Relaxed surfaces of Nb4NiSn2 (I4/mcm)

Miller indices refer to the conventional cell with roughly a = 10.5 Å, c = 4.8 Å. A slab's termination, or an adsorbate's site, needn't be the most stable one. Unless it was free, the lattice is the bulk crystal's, which may come from another functional.

A (211) slab (32 Nb, 8 Ni and 16 Sn atoms), relaxed in r2SCAN with the first 22 atoms held:
56
Lattice="7.9325 0 0 -2.1011 10.1467 0 0 0 27.9024" pbc="T T F"
Nb 5.193 7.427 11.483
Ni -0.35 6.403 11.738
Sn 2.226 1.645 12.093
Sn 2.916 9.093 12.355
Nb 0.893 4.244 12.527
Nb 5.639 10.059 12.63
Sn 3.616 5.21 12.802
Sn 6.407 2.511 13.064
Ni -1.051 7.9 13.418
Nb 1.339 6.876 13.674
Nb 6.339 5.372 13.792
Nb 0.639 9.769 14.11
Nb 4.492 7.529 14.407
Nb 0.893 1.779 14.725
Nb 5.893 0.276 14.843
Ni -1.751 9.398 15.098
Sn 0.825 4.64 15.453
Sn 3.616 1.941 15.715
Nb -0.508 7.24 15.887
Nb 6.339 2.907 15.99
Sn 2.215 8.205 16.162
Sn 5.006 5.506 16.424
Nb 3.394 3.698 7.779
Nb -0.311 1.681 7.933
Nb 1.432 6.044 8.173
Ni 1.091 3.493 8.299
Nb 6.507 4.373 8.341
Sn 1.257 8.869 8.584
Sn 4.26 6.242 8.837
Nb 2.392 1.318 9.162
Nb -0.909 6.96 9.317
Sn 5.089 2.026 9.375
Sn 5.746 9.622 9.624
Ni 0.35 4.829 10.11
Nb 2.77 3.913 10.294
Nb -0.192 2.323 10.442
Nb 1.996 6.803 10.702
Nb 5.847 4.577 11.002
Nb 0.168 8.958 11.373
Ni 7.552 0.788 16.743
Nb -0.094 9.887 17.035
Nb 4.969 8.355 17.163
Nb 1.378 2.618 17.501
Nb 5.168 0.382 17.788
Nb -0.457 4.837 18.152
Nb 4.467 3.334 18.255
Ni 6.858 2.297 18.403
Sn -0.485 7.625 18.846
Nb 0.2 0.101 19.14
Sn 2.281 5.107 19.053
Nb 5.025 6.026 19.233
Sn 2.909 0.998 19.648
Sn 3.704 8.493 19.869
Nb 0.651 2.848 20.039
Ni 6.152 3.809 20.075
Nb 5.67 1.206 20.236

A (001) slab (40 Nb, 10 Ni and 20 Sn atoms), relaxed in r2SCAN:
70
Lattice="10.7116 0 0 0 10.7116 0 0 0 26.5653" pbc="T T F"
Ni 0 0 7.452
Sn 3.705 1.641 8.348
Sn 9.071 3.705 8.348
Sn 1.641 7.007 8.348
Sn 7.007 9.071 8.348
Nb 8.516 0.82 8.736
Nb 0.82 2.196 8.736
Nb 9.891 8.516 8.736
Nb 2.196 9.891 8.736
Nb 6.222 3.055 8.79
Nb 3.055 4.49 8.79
Nb 7.657 6.222 8.79
Nb 4.49 7.657 8.79
Ni 5.356 5.356 9.562
Ni 0 0 9.761
Nb 2.142 0.917 10.909
Nb 9.795 2.142 10.909
Nb 4.467 3.224 10.869
Nb 7.488 4.467 10.869
Nb 3.224 6.245 10.869
Nb 6.245 7.488 10.869
Nb 0.917 8.569 10.909
Nb 8.569 9.795 10.909
Sn 6.8 1.428 11.001
Sn 1.428 3.911 11.001
Sn 9.284 6.8 11.001
Sn 3.911 9.284 11.001
Ni 0 0 12.101
Ni 5.356 5.356 12.069
Nb 8.537 0.836 13.283
Sn 3.792 1.589 13.283
Nb 0.836 2.175 13.283
Nb 6.211 3.207 13.283
Sn 9.123 3.792 13.283
Nb 3.207 4.5 13.283
Nb 7.505 6.211 13.283
Sn 1.589 6.92 13.283
Nb 4.5 7.505 13.283
Nb 9.876 8.537 13.283
Sn 6.92 9.123 13.283
Nb 2.175 9.876 13.283
Ni 0 0 14.464
Ni 5.356 5.356 14.497
Sn 6.8 1.428 15.564
Sn 1.428 3.911 15.564
Sn 9.284 6.8 15.564
Sn 3.911 9.284 15.564
Nb 2.142 0.917 15.657
Nb 9.795 2.142 15.657
Nb 4.467 3.224 15.696
Nb 7.488 4.467 15.696
Nb 3.224 6.245 15.696
Nb 6.245 7.488 15.696
Nb 0.917 8.569 15.657
Nb 8.569 9.795 15.657
Ni 0 0 16.804
Ni 5.356 5.356 17.003
Nb 8.516 0.82 17.829
Nb 0.82 2.196 17.829
Nb 6.222 3.055 17.775
Nb 3.055 4.49 17.775
Nb 7.657 6.222 17.775
Nb 4.49 7.657 17.775
Nb 9.891 8.516 17.829
Nb 2.196 9.891 17.829
Sn 3.705 1.641 18.217
Sn 9.071 3.705 18.217
Sn 1.641 7.007 18.217
Sn 7.007 9.071 18.217
Ni 0 0 19.113

A (211) slab (32 Nb, 8 Ni and 16 Sn atoms), relaxed in r2SCAN:
56
Lattice="7.9325 0 0 -2.1011 10.1467 0 0 0 27.9233" pbc="T T F"
Nb 6.021 4.777 7.632
Nb 0.17 8.887 7.896
Nb 5.346 7.471 8.034
Ni -0.162 6.408 8.084
Sn 2.112 1.614 8.334
Sn 2.906 9.175 8.544
Sn 3.523 5.326 8.84
Nb 0.836 4.145 9.022
Nb 5.657 9.975 9.062
Sn 6.299 2.455 9.327
Ni -0.96 7.821 9.871
Nb 6.333 5.324 10.113
Nb 1.379 6.828 10.078
Nb 0.677 9.716 10.466
Nb 4.478 7.551 10.712
Nb 0.857 1.772 11.034
Nb 5.923 0.214 11.209
Ni -1.698 9.353 11.503
Sn 0.855 4.625 11.829
Sn 3.609 1.962 11.982
Nb 6.352 2.884 12.297
Nb -0.515 7.211 12.331
Sn 2.225 8.172 12.546
Sn 4.963 5.482 12.712
Ni 7.598 0.739 13.136
Nb -0.034 9.913 13.402
Nb 4.971 8.356 13.519
Nb 1.342 2.592 13.856
Nb 5.19 0.403 14.067
Nb -0.541 4.785 14.405
Nb 4.464 3.229 14.521
Ni 6.866 2.256 14.787
Sn -0.532 7.66 15.211
Sn 2.205 4.97 15.377
Nb 0.18 0.111 15.626
Nb 4.946 5.931 15.592
Sn 2.923 1.034 15.941
Sn 3.575 8.517 16.094
Ni 6.129 3.789 16.42
Nb 0.609 2.781 16.715
Nb 5.675 1.223 16.89
Nb -0.047 5.591 17.211
Nb 3.754 3.426 17.457
Nb 3.052 6.313 17.845
Nb 6.03 7.818 17.811
Ni 5.39 5.32 18.052
Sn 0.233 0.54 18.596
Nb 6.707 3.167 18.861
Nb 3.594 8.997 18.901
Sn 0.908 7.816 19.083
Sn 1.525 3.967 19.38
Sn 4.42 1.381 19.589
Ni 4.593 6.734 19.839
Nb -0.916 5.671 19.89
Nb 4.26 4.255 20.027
Nb -1.591 8.365 20.291

A (001) slab (40 Nb, 10 Ni and 20 Sn atoms), relaxed in r2SCAN with the first 28 atoms held:
70
Lattice="10.7116 0 0 0 10.7116 0 0 0 25.3868" pbc="T T F"
Nb 8.54 0.849 10.926
Sn 3.808 1.548 10.926
Nb 0.849 2.171 10.926
Nb 6.205 3.184 10.926
Sn 9.164 3.808 10.926
Nb 3.184 4.507 10.926
Nb 7.527 6.205 10.926
Sn 1.548 6.904 10.926
Nb 4.507 7.527 10.926
Nb 9.862 8.54 10.926
Sn 6.904 9.164 10.926
Nb 2.171 9.862 10.926
Ni 0 0 12.104
Ni 5.356 5.356 12.104
Nb 2.171 0.849 13.283
Sn 6.904 1.548 13.283
Nb 9.862 2.171 13.283
Nb 4.507 3.184 13.283
Sn 1.548 3.808 13.283
Nb 7.527 4.507 13.283
Nb 3.184 6.205 13.283
Sn 9.164 6.904 13.283
Nb 6.205 7.527 13.283
Nb 0.849 8.54 13.283
Sn 3.808 9.164 13.283
Nb 8.54 9.862 13.283
Ni 0 0 14.461
Ni 5.356 5.356 14.461
Ni 0 0 7.43
Ni 5.356 5.356 7.43
Sn 7.002 1.646 8.375
Sn 1.646 3.71 8.375
Sn 9.066 7.002 8.375
Sn 3.71 9.066 8.375
Nb 2.172 0.812 8.699
Nb 9.9 2.172 8.699
Nb 4.544 3.183 8.699
Nb 7.528 4.544 8.699
Nb 3.183 6.168 8.699
Nb 6.168 7.528 8.699
Nb 0.812 8.539 8.699
Nb 8.539 9.9 8.699
Ni 0 0 9.764
Ni 5.356 5.356 9.764
Sn 3.945 1.411 15.511
Sn 9.301 3.945 15.511
Sn 1.411 6.766 15.511
Sn 6.766 9.301 15.511
Nb 8.586 0.914 15.683
Nb 0.914 2.126 15.683
Nb 6.27 3.23 15.683
Nb 3.23 4.442 15.683
Nb 7.482 6.27 15.683
Nb 4.442 7.482 15.683
Nb 9.798 8.586 15.683
Nb 2.126 9.798 15.683
Ni 0 0 16.984
Ni 5.356 5.356 16.984
Nb 2.303 0.879 17.747
Nb 9.832 2.303 17.747
Nb 4.476 3.053 17.747
Nb 7.658 4.476 17.747
Nb 3.053 6.235 17.747
Nb 6.235 7.658 17.747
Nb 0.879 8.409 17.747
Nb 8.409 9.832 17.747
Sn 6.986 1.631 18.21
Sn 1.631 3.725 18.21
Sn 9.081 6.986 18.21
Sn 3.725 9.081 18.21

A (301) slab (64 Nb, 16 Ni and 32 Sn atoms), relaxed in r2SCAN with the first 42 atoms held:
112
Lattice="10.362 0 0 0.711 18.3396 0 0 0 26.1651" pbc="T T F"
Sn 6.704 6.656 11.137
Sn 1.879 15.826 11.137
Nb 4.611 8.736 11.256
Nb 10.148 17.906 11.256
Nb 1.636 8.988 11.625
Nb 7.173 18.158 11.625
Nb 3.975 1.32 11.694
Ni 6.341 2.428 11.659
Nb 9.512 10.489 11.694
Ni 1.515 11.598 11.659
Nb 2.367 3.835 12.063
Nb 7.903 13.005 12.063
Sn 9.913 4.719 12.182
Sn 5.088 13.889 12.182
Sn 1.16 1.108 12.56
Sn 6.696 10.278 12.56
Nb 8.706 1.992 12.679
Nb 3.881 11.161 12.679
Nb 7.098 4.507 13.048
Nb 2.272 13.677 13.048
Ni 4.732 3.399 13.083
Nb 4.611 6.009 13.117
Ni 10.269 12.569 13.083
Nb 10.148 15.178 13.117
Nb 1.636 6.26 13.486
Nb 7.173 15.43 13.486
Sn 9.905 8.341 13.605
Sn 5.08 17.51 13.605
Sn 3.487 8.599 13.983
Sn 9.024 17.768 13.983
Nb 6.22 1.509 14.102
Nb 1.395 10.679 14.102
Nb 3.245 1.761 14.471
Nb 0.758 3.262 14.54
Ni 3.124 4.37 14.506
Nb 8.781 10.931 14.471
Nb 6.295 12.432 14.54
Ni 8.66 13.54 14.506
Nb 9.512 5.778 14.909
Nb 4.686 14.948 14.909
Sn 6.696 6.661 15.028
Sn 1.871 15.831 15.028
Ni 1.693 17.756 7.584
Nb 0.599 2.111 7.707
Nb 6.081 11.285 7.724
Sn 5.806 4.43 7.795
Sn 1.019 13.647 7.823
Nb 8.004 2.527 7.984
Nb 3.177 11.711 7.981
Sn 9.908 4.752 8.24
Sn 5.099 13.92 8.238
Nb 2.896 15.709 8.531
Nb 7.611 6.507 8.568
Ni 9.493 0.487 8.701
Ni 4.673 9.65 8.717
Nb 4.976 7.181 8.812
Nb 10.43 16.31 8.852
Nb 2.311 8.66 8.978
Nb 7.852 17.813 9
Nb 0.872 11.079 9.244
Nb 5.69 1.897 9.256
Sn 2.817 2.785 9.277
Sn 8.351 11.881 9.28
Sn 9.812 8.475 9.391
Sn 5.017 17.619 9.412
Nb 6.996 9.099 9.771
Nb 2.236 18.333 9.841
Nb 10.389 2.563 10.194
Nb 7.784 4.105 10.23
Nb 5.55 11.745 10.19
Nb 2.95 13.272 10.249
Ni 8.037 1.475 10.28
Ni 3.205 10.65 10.281
Nb 4.878 4.341 10.629
Nb 10.392 13.493 10.636
Sn 2.733 6.381 10.652
Sn 8.239 15.541 10.677
Sn 8.299 3.024 15.509
Nb 5.501 3.966 15.531
Sn 3.487 12.149 15.492
Nb 0.666 13.106 15.535
Ni 1.498 5.43 15.88
Nb 3.941 6.42 15.924
Ni 7.029 14.593 15.888
Nb 9.47 15.599 15.926
Nb 1.38 8.016 15.976
Nb 6.891 17.18 15.972
Nb 3.923 17.317 16.332
Nb 8.725 8.051 16.389
Sn 1.268 1.109 16.749
Sn 6.875 10.252 16.775
Sn 5.072 1.417 16.883
Nb 2.945 3.545 16.908
Sn 10.56 10.552 16.891
Nb 8.513 12.73 16.923
Nb 10.499 3.718 17.188
Nb 5.691 12.861 17.165
Nb 3.147 14.448 17.303
Nb 7.962 5.377 17.361
Ni 10.292 6.263 17.448
Ni 5.475 15.419 17.466
Nb 6.142 7.394 17.597
Nb 1.285 16.683 17.63
Sn 3.529 8.593 17.921
Sn 9.035 17.812 17.935
Nb 2.436 5.88 18.188
Nb 7.993 15.074 18.175
Sn 10.708 14.066 18.344
Sn 5.145 4.821 18.366
Nb 0.731 8.26 18.445
Nb 6.213 17.482 18.454
Ni 3.654 16.551 18.582
